Relaxed point defects in LaAsTe (Pnma)

Each is one defect in a periodic cell, named by the atoms that it adds and removes. Nearby atoms may have rearranged, and its site needn't be the most stable one. Unless it was free, the lattice is the bulk crystal's, which may come from another functional.

One interstitial Te atom (As16La16Te17, charge +3, atomic moments summing to 0.6 μB), relaxed in r2SCAN:
49
Lattice="-7.9416 -8.3955 0 7.9416 -8.3955 0 -7.9416 0 10.4075" pbc="T T T"
As 3.432 -5.462 0.028
As 4.647 -11.468 0.444
As 4.799 -7.592 0.479
As -3.037 -11.884 0.577
As -3.232 -6.932 0.558
Te -0.73 -5.21 1.609
Te -0.761 -0.955 1.603
Te -0.858 -13.541 1.659
La -6.19 -11.516 1.71
La 1.717 -11.473 1.686
Te -0.829 -9.43 1.656
La 1.684 -7.393 1.728
La -6.251 -7.172 1.701
La -2.197 -3.097 3.537
La -2.271 -15.699 3.688
Te -4.767 -13.603 3.697
Te -4.775 -9.351 3.651
Te 3.211 -9.422 3.717
La -2.239 -7.266 3.675
Te -4.726 -5.141 3.687
La -2.266 -11.463 3.766
As -7.265 -11.484 4.827
As -7.319 -7.251 4.823
As 0.678 -7.296 4.85
As 0.662 -11.457 4.851
As -8.69 -9.451 5.631
As -8.692 -5.213 5.643
As -0.706 -5.191 5.614
As -0.702 -9.391 5.654
La -5.836 -5.236 6.728
Te -3.327 -11.498 6.829
La -5.794 -9.392 6.85
Te -3.321 -7.262 6.83
Te -3.009 -3.04 6.763
La -5.787 -0.983 6.847
La -5.777 -13.604 6.869
Te -11.212 -7.341 6.852
La -9.638 -13.664 8.788
La -1.851 -9.385 8.753
La -9.807 -5.199 8.795
Te -7.266 -15.689 8.867
Te -7.227 -11.491 8.889
La -9.568 -9.317 8.884
Te -7.176 -7.222 8.892
Te -7.429 -3.116 8.851
As -4.754 -3.447 8.974
As -4.707 -13.46 10.093
As -4.694 -9.454 10.08
Te -12.482 -9.134 10.179

La in place of one As atom (As15La17Te16, charge +2), relaxed in r2SCAN:
48
Lattice="-7.9416 -8.3955 0 7.9416 -8.3955 0 -7.9416 0 10.4075" pbc="T T T"
As -3.233 -11.543 0.429
As -3.166 -7.363 0.365
As 4.672 -7.347 0.401
As -3.233 -3.159 0.433
La -6.1 -7.351 1.345
Te -0.74 -9.446 1.547
Te -0.739 -5.271 1.543
Te -0.74 -13.705 1.62
La -6.177 -11.555 1.618
La 1.757 -11.565 1.614
La 1.763 -7.355 1.593
Te -0.729 -1.007 1.643
La -2.329 -15.736 3.546
Te -4.703 -13.636 3.614
La -2.206 -11.489 3.607
Te -4.843 -9.372 3.649
Te 3.24 -9.447 3.602
La -2.218 -7.342 3.581
La -2.205 -3.2 3.603
Te -4.84 -5.317 3.652
As -7.209 -11.72 4.794
As 0.727 -11.357 4.799
As 0.703 -7.334 4.768
La -6.919 -7.354 5.353
As -8.497 -9.736 5.537
As -8.5 -4.962 5.532
As -0.685 -9.354 5.595
As -0.677 -5.336 5.596
Te -11.089 -7.353 6.728
Te -3.498 -7.349 6.729
La -5.708 -13.722 6.823
Te -3.205 -11.614 6.786
Te -3.227 -3.083 6.793
La -5.715 -0.962 6.819
La -5.654 -9.817 6.972
La -5.672 -4.883 6.994
Te -7.147 -7.339 8.647
La -9.651 -9.454 8.739
La -9.652 -5.222 8.741
Te -7.279 -15.725 8.767
La -1.828 -9.401 8.773
La -1.821 -5.264 8.768
Te -7.25 -11.659 8.909
Te -7.264 -3.001 8.911
As -12.522 -9.449 9.977
As -12.511 -5.232 9.982
As -4.654 -9.466 10.054
As -4.65 -5.201 10.054

La in place of one As atom (As15La17Te16, charge +4), loosely relaxed in r2SCAN:
48
Lattice="-7.9416 -8.3955 0 7.9416 -8.3955 0 -7.9416 0 10.4075" pbc="T T T"
As -3.177 -7.344 0.348
As 4.557 -7.347 0.308
As -3.277 -11.532 0.419
As -3.282 -3.156 0.398
La -6.084 -7.342 1.363
La 1.701 -7.349 1.54
Te -0.739 -5.279 1.519
La 1.724 -11.589 1.605
La -6.195 -11.545 1.619
Te -0.742 -9.453 1.565
Te -0.687 -13.726 1.725
Te -0.675 -0.982 1.754
La -2.576 -15.716 3.294
La -2.25 -3.263 3.515
Te -4.788 -13.593 3.593
La -2.239 -11.468 3.582
Te 3.183 -9.497 3.571
La -2.245 -7.344 3.57
Te -4.916 -9.323 3.702
Te -4.91 -5.363 3.715
As -7.263 -11.826 4.832
As 0.694 -11.298 4.845
As 0.661 -7.361 4.802
La -7.583 -7.382 5.113
As -8.659 -10.021 5.641
As -0.733 -9.322 5.625
As -0.74 -5.41 5.615
As -8.587 -4.756 5.67
Te -10.925 -7.345 6.614
La -5.677 -13.733 6.813
Te -3.122 -11.587 6.808
Te -3.286 -7.322 6.815
Te -3.075 -3.063 6.809
La -5.674 -0.951 6.807
La -5.583 -9.748 6.893
La -5.583 -4.939 6.931
Te -7.107 -7.337 8.442
Te -7.203 -15.725 8.781
La -9.626 -9.421 8.832
La -1.759 -9.401 8.848
La -9.624 -5.212 8.786
La -9.679 -13.649 8.868
Te -7.173 -11.616 8.867
Te -7.166 -3.021 8.887
As -4.712 -9.471 9.981
As -12.544 -9.445 9.957
As -12.524 -5.227 9.951
As -4.697 -5.18 9.983

La in place of one As atom (As15La17Te16, charge +6), loosely relaxed in r2SCAN:
48
Lattice="-7.9416 -8.3955 0 7.9416 -8.3955 0 -7.9416 0 10.4075" pbc="T T T"
As 4.564 -7.342 0.265
As -3.281 -11.533 0.382
As -3.201 -7.349 0.388
As -3.277 -3.173 0.393
La -6.1 -7.361 1.396
La 1.715 -7.373 1.541
La 1.727 -11.586 1.624
La -6.214 -11.499 1.605
Te -0.724 -9.419 1.557
Te -0.714 -5.305 1.559
Te -0.69 -13.704 1.751
Te -0.695 -0.974 1.783
La -2.647 -15.72 3.227
La -2.292 -11.386 3.47
La -2.274 -3.28 3.461
Te -4.807 -13.55 3.589
Te 3.167 -9.531 3.591
La -2.278 -7.349 3.607
Te -4.983 -9.304 3.759
Te -4.972 -5.376 3.751
As -7.259 -11.877 4.833
As 0.684 -11.231 4.832
As 0.674 -7.348 4.786
La -7.78 -7.39 5.141
As -0.818 -12.996 5.585
As -0.729 -9.291 5.616
As -0.723 -5.43 5.622
As -8.761 -10.141 5.653
Te -10.851 -7.34 6.612
La -5.662 -13.756 6.802
Te -2.927 -11.677 6.785
Te -3.251 -7.35 6.834
Te -2.924 -2.994 6.776
La -5.668 -0.939 6.794
La -5.539 -9.748 6.932
La -5.54 -4.937 6.947
Te -7.08 -7.334 8.381
Te -7.176 -15.73 8.79
La -9.646 -13.667 8.869
Te -7.132 -11.618 8.871
La -9.614 -9.388 8.887
La -1.71 -9.404 8.882
La -9.611 -5.264 8.89
Te -7.14 -3.033 8.859
As -12.55 -9.442 9.938
As -4.683 -9.515 9.972
As -12.541 -5.235 9.955
As -4.693 -5.189 9.973

La in place of one As atom (As15La17Te16, charge +1, atomic moments summing to 0.4 μB), loosely relaxed in r2SCAN:
48
Lattice="-7.9416 -8.3955 0 7.9416 -8.3955 0 -7.9416 0 10.4075" pbc="T T T"
As -3.252 -11.543 0.433
As -3.202 -7.354 0.366
As 4.686 -7.348 0.405
As -3.246 -3.146 0.438
La -6.117 -7.354 1.364
Te -0.73 -5.277 1.544
Te -0.728 -13.69 1.609
La -6.18 -11.552 1.617
La 1.757 -11.569 1.609
Te -0.726 -9.445 1.553
La 1.776 -7.361 1.602
Te -0.722 -1.03 1.613
La -2.269 -15.753 3.569
Te -4.685 -13.637 3.609
La -2.201 -11.506 3.602
Te 3.256 -9.453 3.607
Te -4.821 -9.383 3.649
La -2.212 -7.338 3.58
La -2.197 -3.183 3.6
Te -4.82 -5.301 3.66
As -7.222 -11.7 4.792
As 0.722 -11.374 4.797
As 0.7 -7.338 4.774
La -6.907 -7.348 5.305
As -8.519 -9.71 5.525
As -8.509 -4.968 5.536
As -0.683 -9.363 5.592
As -0.672 -5.328 5.597
Te -11.12 -7.349 6.748
La -5.716 -13.697 6.818
Te -3.223 -11.6 6.781
Te -3.458 -7.353 6.753
Te -3.238 -3.099 6.789
La -5.719 -0.989 6.822
La -5.667 -9.788 6.967
La -5.674 -4.911 6.992
Te -7.302 -15.724 8.747
La -9.664 -9.458 8.748
Te -7.171 -7.332 8.651
La -9.669 -5.212 8.747
La -1.821 -9.423 8.776
La -1.814 -5.244 8.776
Te -7.253 -11.645 8.901
Te -7.263 -3.016 8.908
As -12.524 -9.455 9.978
As -12.511 -5.23 9.988
As -4.649 -9.457 10.056
As -4.646 -5.215 10.053

La in place of one As atom (As15La17Te16, charge +3, atomic moments summing to 0.6 μB), relaxed in r2SCAN:
48
Lattice="-7.9416 -8.3955 0 7.9416 -8.3955 0 -7.9416 0 10.4075" pbc="T T T"
As -3.167 -7.356 0.348
As 4.593 -7.347 0.347
As -3.268 -11.544 0.422
As -3.264 -3.156 0.419
La -6.083 -7.35 1.342
La 1.711 -7.35 1.55
Te -0.752 -5.264 1.533
La 1.737 -11.58 1.605
Te -0.75 -9.452 1.55
La 1.743 -3.139 1.603
Te -0.707 -13.72 1.686
Te -0.693 -0.985 1.731
La -2.509 -15.722 3.396
Te -4.764 -13.603 3.586
La -2.232 -11.467 3.598
Te 3.194 -9.48 3.576
La -2.236 -7.342 3.576
La -2.236 -3.232 3.579
Te -4.885 -9.345 3.675
Te -4.891 -5.351 3.685
As -7.238 -11.791 4.814
As 0.698 -11.317 4.821
As 0.671 -7.349 4.787
La -7.349 -7.366 5.112
As -8.556 -9.914 5.613
As -0.716 -9.331 5.614
As -0.71 -5.379 5.611
As -8.554 -4.823 5.613
Te -10.993 -7.354 6.657
La -5.688 -13.723 6.816
Te -3.179 -11.591 6.806
Te -3.369 -7.339 6.782
Te -3.186 -3.09 6.806
La -5.696 -0.966 6.812
La -5.618 -9.751 6.922
La -5.635 -4.945 6.944
Te -7.147 -7.337 8.51
Te -7.244 -15.727 8.775
La -9.641 -9.454 8.778
La -1.789 -9.406 8.824
La -1.783 -5.259 8.819
La -9.641 -5.21 8.76
Te -7.212 -11.636 8.881
Te -7.216 -3.016 8.894
As -4.694 -9.46 10.011
As -12.533 -9.449 9.959
As -12.515 -5.225 9.963
As -4.693 -5.197 10.011

La in place of one Te atom (As16La17Te15, charge +1), loosely relaxed in r2SCAN:
48
Lattice="-7.9416 -8.3955 0 7.9416 -8.3955 0 -7.9416 0 10.4075" pbc="T T T"
As 4.536 -7.229 0.225
As -3.348 -11.465 0.383
As -3.444 -3.347 0.407
As -3.479 -7.425 0.451
Te -0.514 -5.468 1.427
Te -0.743 -13.689 1.637
La 1.771 -11.554 1.586
Te -0.597 -9.421 1.576
La 1.805 -3.21 1.572
Te -0.733 -1.098 1.592
La -6.237 -7.412 1.664
La 1.954 -7.41 1.86
La -2.124 -3.272 3.401
La -2.138 -7.402 3.533
Te -4.584 -5.301 3.459
La -2.134 -11.519 3.578
Te -4.639 -9.479 3.563
La -2.109 -15.785 3.726
Te -4.589 -13.627 3.69
Te 3.386 -9.534 3.69
As -7.258 -11.592 4.798
As 0.693 -11.529 4.874
As 0.707 -7.371 4.869
As -7.213 -7.326 5.16
As -0.696 -5.312 5.583
As -8.652 -9.531 5.733
As -0.693 -9.462 5.663
As -8.569 -5.289 5.829
La -5.321 -5.048 6.476
Te -3.205 -11.602 6.748
La -5.605 -9.563 6.661
Te -3.086 -7.39 6.685
Te -3.022 -3.049 6.722
La -5.783 -13.688 6.848
Te -11.141 -7.38 6.864
La -5.757 -1.059 6.869
La -7.354 -6.614 8.555
La -9.672 -13.621 8.807
Te -7.187 -11.475 8.824
Te -7.262 -3.305 8.779
Te -7.301 -15.816 8.856
La -1.982 -9.488 8.92
La -9.805 -9.46 8.957
La -10.066 -5.197 9.006
As -5.201 -8.647 9.612
As -4.722 -5.306 9.765
As -12.681 -9.47 10.012
As -4.863 -13.686 10.062

La in place of one Te atom (As16La17Te15, charge +3), loosely relaxed in r2SCAN:
48
Lattice="-7.9416 -8.3955 0 7.9416 -8.3955 0 -7.9416 0 10.4075" pbc="T T T"
As 4.593 -11.531 0.339
As -3.267 -7.245 0.339
As -3.252 -11.219 0.404
As 4.603 -7.464 0.396
Te -0.597 -5.404 1.365
La 1.891 -3.223 1.434
Te -0.64 -9.358 1.484
Te -0.666 -1.096 1.546
Te -0.729 -13.626 1.588
La 1.772 -11.556 1.643
La -6.196 -7.346 1.58
La 2.029 -7.302 2.148
La -2.122 -11.458 3.507
Te -4.663 -9.432 3.506
La -2.107 -3.206 3.482
La -2.116 -15.754 3.599
La -2.192 -7.317 3.553
Te -4.66 -5.243 3.558
Te -4.563 -13.482 3.754
Te 3.368 -9.577 3.763
As -7.249 -11.507 4.77
As 0.715 -11.505 4.82
As -7.193 -7.315 4.818
As 0.612 -7.303 4.912
As -8.565 -9.412 5.623
As -0.731 -9.432 5.616
As -8.6 -5.278 5.628
As -0.764 -5.245 5.636
La -5.601 -9.489 6.548
Te -3.208 -11.486 6.705
Te -11.22 -7.292 6.728
La -5.667 -5.204 6.711
Te -3.269 -3.196 6.673
La -5.812 -13.59 6.844
Te -3.199 -7.327 6.754
La -5.797 -1.004 6.864
La -9.991 -9.54 8.648
La -9.89 -5.102 8.68
Te -7.297 -15.625 8.838
Te -7.259 -11.313 8.797
La -1.725 -9.397 8.799
Te -7.232 -3.219 8.76
La -1.961 -5.177 8.941
La -7.267 -7.88 9.582
As -5.082 -5.911 9.893
As -4.733 -13.602 9.97
As -4.671 -9.409 9.988
As -12.6 -9.323 10.023

La in place of one Te atom (As16La17Te15, charge +5), loosely relaxed in r2SCAN:
48
Lattice="-7.9416 -8.3955 0 7.9416 -8.3955 0 -7.9416 0 10.4075" pbc="T T T"
As -3.251 -7.358 0.233
As 4.652 -11.587 0.255
As -3.302 -11.511 0.263
As 4.69 -7.357 0.469
Te -0.56 -9.279 1.302
Te -0.547 -5.443 1.299
La -6.125 -7.351 1.408
La 1.773 -3.154 1.541
Te -0.693 -13.696 1.618
La 1.773 -11.561 1.551
Te -0.682 -1.006 1.617
La 2.023 -7.343 2.32
La -2.18 -3.354 3.241
La -2.163 -11.34 3.268
Te -4.759 -9.395 3.464
La -2.251 -7.343 3.469
Te -4.771 -5.314 3.499
Te -4.485 -13.451 3.708
Te 3.439 -9.638 3.71
La -2.093 -15.726 3.752
As -7.413 -11.811 4.734
As 0.541 -11.304 4.758
As 0.544 -7.346 4.915
As -9.041 -10.135 5.54
As -1.118 -12.979 5.585
As -0.832 -9.332 5.594
As -0.854 -5.394 5.594
La -5.836 -9.553 6.459
La -5.778 -5.133 6.537
Te -3.088 -11.5 6.669
Te -11.289 -7.338 6.7
Te -3.082 -3.171 6.655
La -5.786 -13.659 6.765
Te -3.337 -7.347 6.778
La -5.782 -1.022 6.765
As -7.663 -7.328 7.123
La -9.759 -9.407 8.586
La -9.757 -5.238 8.603
Te -7.185 -15.718 8.76
La -9.649 -13.645 8.822
Te -7.144 -11.445 8.751
La -1.7 -9.408 8.817
Te -7.152 -3.2 8.753
La -6.608 -7.358 9.672
As -4.691 -13.621 9.858
As -12.618 -9.437 9.854
As -4.573 -9.479 9.962
As -4.609 -5.197 9.961

La in place of one Te atom (As16La17Te15, charge -1), loosely relaxed in r2SCAN:
48
Lattice="-7.9416 -8.3955 0 7.9416 -8.3955 0 -7.9416 0 10.4075" pbc="T T T"
As 4.54 -7.355 0.346
As -3.256 -11.218 0.398
As -3.345 -7.336 0.363
As -3.255 -3.46 0.384
Te -0.494 -9.294 1.446
La -6.019 -11.625 1.512
La 1.918 -11.475 1.49
Te -0.475 -5.417 1.474
Te -0.661 -13.599 1.567
La -6.186 -7.356 1.605
Te -0.655 -1.113 1.569
La 2.057 -7.354 2.089
La -2.093 -11.429 3.465
Te -4.64 -9.437 3.545
La -2.175 -7.336 3.532
Te -4.639 -5.247 3.535
La -2.099 -3.25 3.467
La -2.072 -15.739 3.619
Te -4.487 -13.527 3.739
Te 3.459 -9.57 3.749
As -7.276 -11.665 4.76
As 0.66 -11.437 4.786
As -7.299 -7.374 4.88
As 0.637 -7.348 4.907
As -8.509 -9.505 5.606
As -0.763 -9.408 5.638
As -0.735 -5.294 5.623
As -8.533 -5.143 5.595
La -5.722 -9.46 6.619
La -5.705 -5.24 6.601
Te -3.279 -11.499 6.707
Te -11.245 -7.345 6.742
Te -3.271 -3.192 6.698
La -5.81 -13.639 6.848
Te -3.234 -7.357 6.762
La -5.808 -1.053 6.865
La -9.92 -9.532 8.715
La -9.923 -5.15 8.721
Te -7.381 -15.733 8.837
Te -7.277 -11.427 8.79
Te -7.271 -3.264 8.793
La -1.951 -9.485 8.903
La -1.952 -5.198 8.902
La -7.252 -7.305 9.454
As -5.002 -9.082 9.946
As -4.96 -5.589 9.934
As -12.613 -9.374 10.02
As -12.624 -5.292 10.012

La in place of one Te atom (As16La17Te15, charge +2, atomic moments summing to 0.4 μB), loosely relaxed in r2SCAN:
48
Lattice="-7.9416 -8.3955 0 7.9416 -8.3955 0 -7.9416 0 10.4075" pbc="T T T"
As -3.298 -7.24 0.335
As 4.63 -11.552 0.355
As -3.266 -11.2 0.384
As 4.647 -7.457 0.43
Te -0.596 -5.406 1.367
Te -0.607 -9.352 1.506
La 1.9 -3.226 1.451
Te -0.667 -1.108 1.542
Te -0.729 -13.621 1.564
La 1.777 -11.555 1.64
La -6.204 -7.342 1.576
La 2.023 -7.312 2.143
La -2.136 -11.458 3.491
Te -4.677 -9.42 3.526
La -2.192 -7.322 3.546
La -2.121 -3.207 3.49
La -2.124 -15.748 3.584
Te -4.663 -5.252 3.567
Te 3.367 -9.562 3.741
Te -4.573 -13.502 3.751
As -7.255 -11.533 4.741
As 0.7 -11.511 4.808
As -7.226 -7.324 4.778
As 0.614 -7.309 4.913
As -8.582 -9.443 5.573
As -0.745 -9.434 5.609
As -8.611 -5.256 5.595
As -0.765 -5.246 5.633
La -5.693 -9.455 6.58
Te -3.237 -11.469 6.722
Te -11.24 -7.315 6.729
Te -3.206 -7.338 6.748
La -5.71 -5.265 6.72
Te -3.277 -3.213 6.69
La -5.812 -13.578 6.835
La -5.804 -1.022 6.859
La -9.968 -9.523 8.655
La -9.894 -5.129 8.66
Te -7.305 -15.619 8.827
Te -7.267 -11.323 8.81
La -1.727 -9.404 8.79
Te -7.242 -3.243 8.76
La -1.97 -5.173 8.928
La -7.098 -7.795 9.649
As -4.972 -5.818 9.949
As -4.732 -13.597 9.972
As -4.619 -9.426 10.024
As -12.618 -9.319 10.008

La in place of one Te atom (As16La17Te15, charge +4, atomic moments summing to 0.5 μB), loosely relaxed in r2SCAN:
48
Lattice="-7.9416 -8.3955 0 7.9416 -8.3955 0 -7.9416 0 10.4075" pbc="T T T"
As -3.242 -7.37 0.225
As 4.658 -11.594 0.288
As -3.291 -11.516 0.262
As 4.704 -7.368 0.484
Te -0.578 -9.293 1.298
Te -0.564 -5.431 1.331
La -6.122 -7.367 1.393
La 1.777 -3.167 1.542
Te -0.69 -13.7 1.604
La 1.776 -11.562 1.55
Te -0.691 -1.035 1.587
La 2.025 -7.344 2.332
La -2.159 -11.346 3.272
La -2.188 -3.333 3.34
Te -4.748 -9.404 3.451
La -2.253 -7.346 3.476
Te -4.784 -5.328 3.497
La -2.05 -15.766 3.743
Te -4.454 -13.473 3.702
Te 3.439 -9.632 3.712
As -7.373 -11.803 4.686
As 0.535 -11.31 4.763
As 0.537 -7.337 4.914
As -8.783 -9.954 5.432
As -1.117 -12.99 5.596
As -0.837 -9.329 5.595
As -0.853 -5.362 5.586
La -5.889 -9.535 6.437
La -5.779 -5.118 6.557
Te -3.104 -11.499 6.664
Te -11.297 -7.332 6.686
Te -3.203 -3.214 6.671
La -5.793 -13.652 6.751
Te -3.357 -7.374 6.773
La -5.78 -1.04 6.774
As -7.686 -7.29 7.2
La -9.759 -9.434 8.509
La -9.76 -5.24 8.61
Te -7.201 -15.716 8.748
Te -7.155 -11.459 8.745
La -1.719 -9.408 8.809
La -1.744 -5.246 8.783
Te -7.188 -3.188 8.769
La -6.624 -7.355 9.715
As -4.689 -13.627 9.866
As -12.602 -9.443 9.851
As -4.571 -9.478 9.988
As -4.603 -5.213 9.99

As in place of one La atom (As17La15Te16, charge +2), relaxed in r2SCAN:
48
Lattice="-7.9416 -8.3955 0 7.9416 -8.3955 0 -7.9416 0 10.4075" pbc="T T T"
As -3.256 -11.603 0.401
As 4.943 -11.033 0.432
As -3.546 -7.535 0.352
As 4.689 -7.22 0.389
La 1.757 -11.634 1.513
Te -1.007 -1.149 1.458
Te -0.739 -13.719 1.562
La -6.204 -11.532 1.613
Te -0.695 -9.475 1.563
La 1.775 -7.343 1.606
Te -0.764 -5.247 1.575
As -5.383 -7.415 1.998
La -2.219 -15.726 3.594
Te -4.705 -13.615 3.588
La -2.135 -11.585 3.554
Te 3.221 -9.494 3.592
La -2.095 -7.371 3.611
Te -4.74 -5.313 3.561
La -2.197 -3.173 3.647
Te -4.673 -9.446 3.687
As -7.274 -11.486 4.791
As 0.727 -11.547 4.79
As -7.318 -7.326 4.832
As 0.747 -7.334 4.78
As -8.683 -9.451 5.633
As -0.615 -9.458 5.58
As -8.658 -5.256 5.643
As -0.696 -5.257 5.593
La -5.732 -13.615 6.7
Te -3.251 -7.284 6.725
Te -3.293 -11.512 6.79
Te -11.148 -7.341 6.832
Te -3.226 -3.193 6.76
La -5.683 -1.059 6.771
La -5.793 -9.394 6.862
La -5.796 -5.245 6.864
La -1.769 -9.324 8.637
Te -7.019 -15.64 8.821
La -9.701 -13.605 8.797
Te -7.188 -11.554 8.802
La -9.7 -9.512 8.792
La -9.777 -5.145 8.848
Te -7.26 -3.084 8.813
Te -7.315 -7.296 8.86
As -12.683 -9.628 9.966
As -4.593 -9.266 10.011
As -13.053 -5.77 9.962
As -4.676 -5.204 10.007

As in place of one La atom (As17La15Te16, charge -2), relaxed in r2SCAN:
48
Lattice="-7.9416 -8.3955 0 7.9416 -8.3955 0 -7.9416 0 10.4075" pbc="T T T"
As 4.698 -11.406 0.438
As 4.688 -7.379 0.442
As -3.174 -11.752 0.472
As -3.327 -6.937 0.54
As -5.429 -8.152 0.84
La -6.184 -11.487 1.548
Te -0.743 -13.682 1.607
Te -0.727 -9.435 1.622
Te -0.657 -5.208 1.6
Te -0.779 -1.038 1.617
La 1.756 -11.627 1.657
La 1.771 -7.35 1.652
La -2.164 -15.729 3.594
Te -4.731 -13.611 3.648
La -2.196 -11.546 3.61
Te -4.666 -9.404 3.573
La -2.237 -7.274 3.573
La -2.211 -3.125 3.617
Te 3.214 -9.429 3.665
Te -4.712 -5.22 3.69
As -7.273 -11.497 4.839
As 0.703 -11.533 4.834
As -7.277 -7.304 4.801
As 0.684 -7.324 4.82
As -0.691 -9.435 5.623
As -0.711 -5.233 5.639
As -8.66 -9.43 5.671
As -8.64 -5.265 5.653
Te -3.341 -11.507 6.775
La -5.788 -9.402 6.831
Te -11.231 -7.371 6.806
Te -3.242 -7.341 6.8
La -5.755 -5.246 6.839
Te -3.217 -3.158 6.84
La -5.769 -1.098 6.85
La -5.762 -13.646 6.864
La -9.684 -13.659 8.843
Te -7.246 -11.505 8.85
La -1.788 -9.428 8.818
La -9.792 -5.209 8.782
Te -7.395 -3.186 8.781
Te -7.124 -15.777 8.915
La -9.71 -9.39 8.889
Te -7.236 -7.306 8.86
As -12.504 -9.972 9.802
As -4.688 -9.416 10.049
As -4.631 -13.398 10.06
As -4.614 -5.322 10.052

As in place of one La atom (As17La15Te16, charge -4), loosely relaxed in r2SCAN:
48
Lattice="-7.9416 -8.3955 0 7.9416 -8.3955 0 -7.9416 0 10.4075" pbc="T T T"
As -3.209 -11.512 0.418
As 4.718 -11.47 0.369
As -3.221 -7.338 0.397
As 4.68 -7.31 0.381
Te -0.706 -13.724 1.528
Te -0.665 -5.197 1.527
Te -1.022 -1.107 1.495
La 1.837 -11.696 1.587
Te -0.612 -9.464 1.556
La 1.825 -7.306 1.575
La -6.182 -11.337 1.676
As -6.396 -8.402 2.45
La -2.135 -7.284 3.527
La -2.148 -15.675 3.61
Te -4.688 -13.609 3.609
La -2.053 -11.606 3.572
Te 3.253 -9.403 3.6
Te -4.649 -5.248 3.631
La -2.24 -3.178 3.608
Te -4.367 -9.488 3.795
As -7.313 -7.778 4.676
As -7.256 -11.613 4.801
As 0.709 -11.442 4.833
As 0.75 -7.293 4.785
As -8.65 -9.656 5.581
As -0.634 -9.31 5.575
As -0.673 -5.253 5.599
As -8.548 -4.93 5.618
Te -11.177 -7.333 6.742
La -5.799 -5.204 6.714
Te -3.353 -11.512 6.777
La -5.779 -9.459 6.817
Te -3.289 -7.288 6.775
Te -3.298 -3.142 6.812
La -5.751 -13.657 6.884
La -5.758 -1.007 6.851
La -1.798 -9.389 8.703
La -9.736 -5.176 8.738
Te -7.265 -15.725 8.832
La -9.739 -9.41 8.806
Te -7.235 -7.289 8.768
La -1.782 -5.233 8.8
Te -7.24 -11.525 8.851
Te -7.227 -3.084 8.852
As -4.637 -9.409 10.007
As -12.533 -5.32 10.011
As -4.647 -5.16 10.006
As -12.553 -9.405 10.065

As in place of one La atom (As17La15Te16, charge +1, atomic moments summing to 0.6 μB), loosely relaxed in r2SCAN:
48
Lattice="-7.9416 -8.3955 0 7.9416 -8.3955 0 -7.9416 0 10.4075" pbc="T T T"
As -3.259 -11.605 0.4
As 4.817 -11.332 0.408
As -3.427 -7.36 0.363
As 4.683 -7.319 0.391
Te -0.784 -13.699 1.54
Te -0.934 -1.128 1.489
La 1.753 -11.632 1.552
La -6.202 -11.51 1.615
Te -0.724 -9.467 1.569
La 1.781 -7.356 1.603
Te -0.745 -5.249 1.564
As -5.337 -7.351 1.863
La -2.208 -15.733 3.57
Te -4.738 -13.623 3.622
La -2.165 -11.58 3.552
Te 3.206 -9.486 3.606
Te -4.69 -9.397 3.626
La -2.105 -7.345 3.609
Te -4.73 -5.308 3.585
La -2.198 -3.158 3.602
As 0.711 -11.55 4.792
As -7.274 -11.509 4.804
As -7.314 -7.329 4.83
As 0.738 -7.341 4.79
As -8.694 -9.452 5.633
As -0.654 -9.477 5.568
As -8.657 -5.258 5.628
As -0.688 -5.248 5.595
Te -3.325 -11.522 6.748
Te -3.266 -7.327 6.733
La -5.763 -13.668 6.813
Te -11.159 -7.354 6.822
Te -3.234 -3.192 6.759
La -5.735 -1.042 6.804
La -5.805 -9.42 6.854
La -5.782 -5.265 6.853
La -1.779 -9.383 8.692
Te -7.179 -15.734 8.806
Te -7.225 -11.562 8.825
La -9.735 -9.502 8.799
La -1.772 -5.265 8.786
La -9.725 -5.149 8.788
Te -7.209 -3.104 8.828
Te -7.285 -7.325 8.858
As -4.713 -13.678 9.989
As -12.683 -9.495 10
As -4.635 -9.387 10.017
As -4.673 -5.234 10.014

As in place of one La atom (As17La15Te16, charge -1, atomic moments summing to 0.6 μB), relaxed in r2SCAN:
48
Lattice="-7.9416 -8.3955 0 7.9416 -8.3955 0 -7.9416 0 10.4075" pbc="T T T"
As 4.73 -11.421 0.431
As 4.684 -7.379 0.437
As -3.239 -11.735 0.475
As -3.346 -7.018 0.522
As -5.552 -8.107 0.933
Te -0.782 -13.658 1.585
La 1.76 -11.646 1.637
Te -0.726 -9.447 1.606
La 1.767 -7.365 1.649
Te -0.7 -5.235 1.587
Te -0.761 -1.058 1.608
La -6.209 -11.545 1.654
Te -4.681 -9.393 3.547
La -2.149 -15.732 3.591
La -2.196 -11.541 3.605
Te 3.228 -9.436 3.637
La -2.222 -7.288 3.587
La -2.217 -3.138 3.623
Te -4.716 -13.641 3.674
Te -4.709 -5.234 3.668
As 0.705 -11.524 4.82
As -7.263 -7.298 4.801
As 0.691 -7.319 4.821
As -7.274 -11.507 4.851
As -0.696 -9.431 5.62
As -0.706 -5.24 5.647
As -8.655 -9.433 5.666
As -8.627 -5.249 5.652
Te -3.312 -11.497 6.777
La -5.787 -9.405 6.831
Te -11.2 -7.354 6.811
Te -3.243 -7.347 6.797
La -5.737 -5.246 6.812
Te -3.221 -3.148 6.842
La -5.758 -1.06 6.798
La -5.752 -13.636 6.881
La -9.695 -13.661 8.831
Te -7.253 -11.503 8.848
La -1.771 -9.417 8.818
La -9.75 -5.184 8.784
Te -7.257 -3.149 8.817
Te -7.132 -15.767 8.917
La -9.708 -9.387 8.861
Te -7.228 -7.305 8.852
As -12.598 -9.875 9.855
As -4.607 -13.433 10.032
As -4.666 -9.429 10.042
As -4.655 -5.327 10.045
